Relaxed structures: Cmc21 Ge2ON2(100) on P41212 SiO2(101)

3 cells of Ge2ON2(100) on 2 of SiO2(101), with [001] along [010]; the film is strained by −1.9% and −3.0% in the plane and +1.4% along its normal. The learned potential PET-MAD placed the film on the substrate, for up to three pairs of terminations. DFT then relaxed up to 6 Å on each side of the interface, with the rest of the substrate held and the rest of the film rigid, and the same atoms of each slab alone.

The interface (48 Ge, 48 N, 104 O and 40 Si atoms), relaxed in r2SCAN+rVV10:
240
Lattice="4.9536 0 0 0 16.9154 0 0 0 51.84" pbc="T T F"
O 3.907 5.023 6.602
O 3.907 13.48 6.602
Si 4.208 5.911 7.817
O 3.921 7.579 7.755
Si 4.208 14.369 7.817
O 3.921 16.037 7.755
O 0.823 5.942 8.357
O 0.823 14.4 8.357
O 2.117 0.856 8.568
O 4.556 1.629 8.567
O 2.117 9.314 8.568
O 4.556 10.087 8.567
Si 1.109 2.041 8.675
Si 1.109 10.499 8.675
Si 3.637 0.254 8.803
Si 3.637 8.712 8.803
O 1.571 3.469 9.02
O 1.571 11.927 9.02
O 3.326 5.465 9.179
O 3.326 13.923 9.179
Si 1.78 5.123 9.311
Si 1.78 13.581 9.311
O 3.789 8.297 10.345
O 3.789 16.755 10.345
O 1.321 5.317 10.837
O 1.321 13.775 10.837
Si 3.987 0.318 11.883
O 3.653 1.9 11.885
Si 3.987 8.776 11.883
O 3.653 10.358 11.885
O 0.569 0.077 12.315
Si 0.964 4.868 12.325
O 0.569 8.535 12.315
Si 0.964 13.326 12.325
O 4.385 4.381 12.419
O 4.385 12.838 12.419
O 1.908 3.646 12.792
O 1.908 12.104 12.792
Si 3.441 3.158 12.885
O 3.046 7.95 12.895
Si 3.441 11.616 12.885
O 3.046 16.408 12.895
O 1.174 6.131 13.305
Si 1.513 7.708 13.329
O 1.174 14.589 13.305
Si 1.513 16.166 13.329
O 3.779 2.687 14.39
O 3.779 11.144 14.39
O 1.302 8.242 14.835
O 1.302 16.699 14.835
Si 3.989 3.22 15.896
O 3.651 4.797 15.921
Si 3.989 11.678 15.896
O 3.651 13.255 15.921
O 0.569 2.978 16.33
Si 0.964 7.77 16.34
O 0.569 11.436 16.33
Si 0.964 16.227 16.34
O 4.385 7.282 16.434
O 4.385 15.74 16.434
O 1.908 6.547 16.807
O 1.908 15.005 16.807
O 3.046 2.393 16.91
Si 3.441 6.06 16.9
O 3.046 10.851 16.91
Si 3.441 14.517 16.9
O 1.174 0.575 17.32
Si 1.513 2.152 17.344
O 1.174 9.033 17.32
Si 1.513 10.61 17.344
O 3.779 5.588 18.405
O 3.779 14.046 18.405
O 1.302 2.685 18.851
O 1.302 11.143 18.851
Si 3.989 6.121 19.911
O 3.651 7.698 19.936
Si 3.989 14.579 19.911
O 3.651 16.156 19.936
O 0.569 5.88 20.345
O 0.569 14.337 20.345
O 4.385 1.726 20.449
Si 0.964 2.213 20.356
O 4.385 10.183 20.449
Si 0.964 10.671 20.356
O 1.908 0.991 20.822
O 1.908 9.449 20.822
Si 3.441 0.503 20.915
O 3.046 5.295 20.926
Si 3.441 8.961 20.915
O 3.046 13.752 20.926
O 1.17 3.478 21.33
O 1.171 11.942 21.327
Si 1.527 13.517 21.311
Si 1.497 5.056 21.429
O 3.598 16.73 22.343
O 3.938 8.628 22.444
O 1.391 14.163 22.77
O 1.205 5.411 23.025
Si 4 0.117 23.849
O 4.28 13.07 23.818
O 0.599 16.614 23.917
Si 3.793 9.057 24.008
O 3.812 1.693 24.052
Si 0.886 13.376 24.064
O 1.802 12.05 24.246
O 2.211 8.868 24.267
O 4.205 4.194 24.436
Si 0.816 4.625 24.431
O 4.03 10.62 24.37
O 1.755 3.305 24.523
Si 3.362 12.052 24.676
Si 3.286 2.942 24.896
O 3.045 16.213 24.879
O 4.837 8.246 24.997
Si 1.461 15.956 25.105
O 1.156 14.378 25.303
Si 1.337 8.744 25.615
O 0.976 5.443 25.845
O 3.416 12.685 26.156
O 0.987 10.124 26.419
O 0.814 16.678 26.379
O 3.341 2.572 26.471
O 2.379 7.843 26.506
Ge 1.018 5.543 27.612
Ge 3.379 7.333 27.872
Ge 3.632 12.731 27.871
Ge 3.619 1.74 27.988
Ge 1.127 10.924 27.977
N 2.765 5.647 28.097
N 0.227 7.158 28.083
Ge 1.167 16.835 28.058
N 2.95 0.058 28.232
N 0.452 12.614 28.161
N 0.415 1.529 28.328
N 2.87 11.157 28.323
N 0.325 4.361 28.851
N 2.908 14.07 28.887
N 0.455 15.51 29.081
N 2.879 2.864 29.225
Ge 3.535 4.556 29.341
N 2.798 8.358 29.262
N 0.358 9.868 29.256
Ge 1.161 13.838 29.327
Ge 3.637 15.695 29.344
Ge 1.095 2.788 29.407
Ge 0.993 8.178 29.434
Ge 3.535 10.008 29.517
O 0.571 2.24 30.992
O 3.186 5.068 30.992
O 0.577 7.629 31.046
O 0.726 13.36 30.968
O 3.125 16.169 30.962
O 3.066 10.676 31.058
Ge 1.109 2.639 32.604
Ge 3.587 4.446 32.604
Ge 1.109 8.277 32.604
Ge 3.587 10.084 32.604
Ge 1.109 13.916 32.604
Ge 3.587 15.723 32.604
N 2.888 2.786 32.884
N 0.41 4.298 32.883
N 2.888 8.425 32.884
N 0.41 9.936 32.883
N 2.888 14.063 32.884
N 0.41 15.575 32.883
N 0.409 1.478 33.818
N 2.888 5.604 33.823
N 0.409 7.117 33.818
N 2.888 11.243 33.823
N 0.409 12.755 33.818
N 2.888 16.881 33.823
Ge 3.586 1.626 34.101
Ge 1.11 5.458 34.098
Ge 3.586 7.265 34.101
Ge 1.11 11.097 34.098
Ge 3.586 12.903 34.101
Ge 1.11 16.735 34.098
O 3.108 2.154 35.71
O 0.63 4.935 35.708
O 3.108 7.793 35.71
O 0.63 10.573 35.708
O 3.108 13.431 35.71
O 0.63 16.212 35.708
Ge 3.587 1.627 37.319
Ge 1.109 5.458 37.319
Ge 3.587 7.265 37.319
Ge 1.109 11.096 37.319
Ge 3.587 12.903 37.319
Ge 1.109 16.735 37.319
N 0.41 1.478 37.598
N 2.888 5.605 37.598
N 0.41 7.117 37.598
N 2.888 11.244 37.598
N 0.41 12.755 37.598
N 2.888 16.882 37.598
N 2.888 2.785 38.537
N 0.409 4.297 38.532
N 2.888 8.424 38.537
N 0.409 9.936 38.532
N 2.888 14.062 38.537
N 0.409 15.574 38.532
Ge 1.11 2.639 38.812
Ge 3.586 4.446 38.816
Ge 1.11 8.278 38.812
Ge 3.586 10.084 38.816
Ge 1.11 13.916 38.812
Ge 3.586 15.722 38.816
O 0.683 2.068 40.421
O 3.126 4.989 40.425
O 0.683 7.707 40.421
O 3.126 10.627 40.425
O 0.683 13.345 40.421
O 3.126 16.266 40.425
Ge 1.092 2.676 42.019
Ge 3.629 4.454 42.02
Ge 1.092 8.315 42.019
Ge 3.629 10.092 42.02
Ge 1.092 13.953 42.019
Ge 3.629 15.731 42.02
N 0.452 4.346 42.243
N 0.452 9.985 42.243
N 0.452 15.623 42.243
N 2.867 2.825 42.35
N 2.867 8.463 42.35
N 2.867 14.102 42.35
N 0.441 1.467 43.231
Ge 3.655 1.496 43.177
N 2.856 5.582 43.233
N 0.441 7.106 43.231
Ge 3.655 7.135 43.177
N 2.856 11.221 43.233
N 0.441 12.744 43.231
Ge 3.655 12.773 43.177
N 2.856 16.859 43.233
Ge 1.071 5.355 43.734
Ge 1.071 10.993 43.734
Ge 1.071 16.632 43.734
O 0.627 4.867 45.233
O 0.627 10.505 45.233
O 0.627 16.144 45.233

The strained slab of Cmc21 Ge2ON2(100) alone (48 Ge, 48 N and 24 O atoms), relaxed in r2SCAN+rVV10:
120
Lattice="4.9536 0 0 0 16.9154 0 0 0 33.6" pbc="T T F"
O 3.025 2.309 7.352
O 3.025 7.947 7.351
O 3.025 13.585 7.352
Ge 3.533 1.718 8.792
Ge 3.533 7.356 8.792
Ge 3.534 12.995 8.792
N 0.358 1.453 9.297
Ge 1.165 5.537 9.285
N 2.909 5.597 9.283
N 0.358 7.092 9.297
Ge 1.165 11.176 9.285
N 2.908 11.235 9.283
N 0.359 12.73 9.297
Ge 1.165 16.814 9.285
N 2.908 16.874 9.283
N 0.379 4.224 10.158
N 0.379 9.862 10.158
N 0.379 15.5 10.158
N 2.92 2.702 10.32
N 2.921 8.341 10.32
N 2.92 13.979 10.32
Ge 1.139 2.589 10.492
Ge 3.554 4.383 10.495
Ge 1.139 8.228 10.492
Ge 3.554 10.021 10.494
Ge 1.139 13.866 10.492
Ge 3.554 15.66 10.494
O 0.609 2.096 12.096
O 3.15 5.015 12.088
O 0.609 7.734 12.096
O 3.15 10.653 12.088
O 0.609 13.373 12.096
O 3.15 16.292 12.088
Ge 1.104 2.632 13.694
Ge 3.581 4.439 13.694
Ge 1.104 8.271 13.694
Ge 3.581 10.078 13.694
Ge 1.104 13.909 13.694
Ge 3.581 15.716 13.694
N 2.882 2.78 13.974
N 0.405 4.291 13.974
N 2.882 8.418 13.974
N 0.405 9.93 13.974
N 2.882 14.057 13.974
N 0.405 15.568 13.974
N 0.404 1.472 14.908
N 2.883 5.598 14.913
N 0.404 7.11 14.908
N 2.883 11.236 14.913
N 0.404 12.749 14.908
N 2.883 16.875 14.913
Ge 3.58 1.62 15.191
Ge 1.104 5.452 15.188
Ge 3.58 7.258 15.191
Ge 1.104 11.091 15.188
Ge 3.58 12.897 15.191
Ge 1.104 16.729 15.188
O 3.103 2.148 16.8
O 0.624 4.929 16.799
O 3.103 7.787 16.8
O 0.624 10.567 16.799
O 3.103 13.425 16.8
O 0.624 16.206 16.799
Ge 3.581 1.62 18.409
Ge 1.104 5.452 18.409
Ge 3.581 7.259 18.409
Ge 1.104 11.09 18.409
Ge 3.581 12.897 18.409
Ge 1.104 16.729 18.409
N 0.405 1.472 18.688
N 2.882 5.599 18.689
N 0.405 7.111 18.688
N 2.882 11.237 18.689
N 0.405 12.749 18.688
N 2.882 16.876 18.689
N 2.883 2.779 19.628
N 0.404 4.291 19.623
N 2.883 8.417 19.628
N 0.404 9.93 19.623
N 2.883 14.056 19.628
N 0.404 15.568 19.623
Ge 1.104 2.633 19.903
Ge 3.58 4.439 19.906
Ge 1.104 8.271 19.903
Ge 3.58 10.078 19.906
Ge 1.104 13.91 19.903
Ge 3.58 15.716 19.906
O 0.678 2.062 21.512
O 3.121 4.983 21.515
O 0.678 7.701 21.512
O 3.121 10.621 21.515
O 0.678 13.339 21.512
O 3.121 16.26 21.515
Ge 1.087 2.67 23.11
Ge 3.623 4.447 23.111
Ge 1.087 8.308 23.11
Ge 3.623 10.086 23.111
Ge 1.087 13.947 23.11
Ge 3.623 15.724 23.111
N 0.446 4.34 23.334
N 0.446 9.979 23.334
N 0.446 15.617 23.334
N 2.862 2.819 23.44
N 2.862 8.457 23.44
N 2.862 14.096 23.44
N 0.435 1.461 24.321
Ge 3.649 1.49 24.267
N 2.85 5.576 24.323
N 0.435 7.099 24.321
Ge 3.649 7.128 24.267
N 2.85 11.214 24.323
N 0.435 12.738 24.321
Ge 3.649 12.767 24.267
N 2.85 16.853 24.323
Ge 1.065 5.348 24.824
Ge 1.065 10.987 24.824
Ge 1.065 16.625 24.824
O 0.622 4.861 26.323
O 0.622 10.499 26.323
O 0.622 16.138 26.323
